Relaxed surfaces of Ba3Sc2O6 (I4/mmm)

Miller indices refer to the conventional cell with roughly a = 4.1 Å, c = 21.4 Å. A slab's termination, or an adsorbate's site, needn't be the most stable one. Unless it was free, the lattice is the bulk crystal's, which may come from another functional.

A (001) slab with Ba2O2 beyond the crystal's formula (Ba8O14Sc4), relaxed in r2SCAN:
26
Lattice="4.1494 0 0 0 8.2988 0 0 0 30.173" pbc="T T F"
O 2.075 2.06 9.596
Ba 0 0.263 9.895
Ba 0 3.863 9.895
O 0 6.214 11.204
O 2.075 4.173 11.587
O 2.075 8.255 11.597
O 0 2.059 11.746
Sc 2.075 2.065 11.79
Sc 2.075 6.215 11.854
Ba 0 0.062 13.691
Ba 0 4.087 13.677
O 2.075 6.217 13.822
O 2.075 2.061 13.894
O 0 4.163 16.279
O 0 0.007 16.351
Ba 2.075 2.138 16.496
Ba 2.075 6.162 16.482
Sc 0 0.009 18.319
Sc 0 4.159 18.383
O 2.075 4.165 18.427
O 0 2.051 18.586
O 0 6.268 18.576
O 2.075 0.01 18.969
Ba 2.075 2.361 20.278
Ba 2.075 5.961 20.278
O 0 4.164 20.577

A (001) slab with Ba2O2 beyond the crystal's formula (Ba5O8Sc2), relaxed in r2SCAN:
15
Lattice="4.1494 0 0 0 4.1494 0 0 0 29.4348" pbc="T T F"
Ba 0 0 8.054
O 2.075 2.075 8.226
O 0 0 10.548
Ba 2.075 2.075 10.808
Sc 0 0 12.519
O 2.075 0 12.889
O 0 2.075 12.889
Ba 2.075 2.075 14.717
O 2.075 0 16.545
O 0 2.075 16.545
Sc 0 0 16.916
Ba 2.075 2.075 18.627
O 0 0 18.886
O 2.075 2.075 21.209
Ba 0 0 21.381

A (001) slab with Ba beyond the crystal's formula (Ba4O6Sc2, net moment 2 μB), relaxed in r2SCAN:
12
Lattice="4.1494 0 0 0 4.1494 0 0 0 26.5083" pbc="T T F"
Ba 0 0 8.022
O 2.075 0 9.732
O 0 2.075 9.732
Sc 2.075 2.075 10.051
Ba 0 0 11.826
O 2.075 2.075 12.044
O 0 0 14.464
Ba 2.075 2.075 14.683
Sc 0 0 16.457
O 2.075 0 16.777
O 0 2.075 16.777
Ba 2.075 2.075 18.486
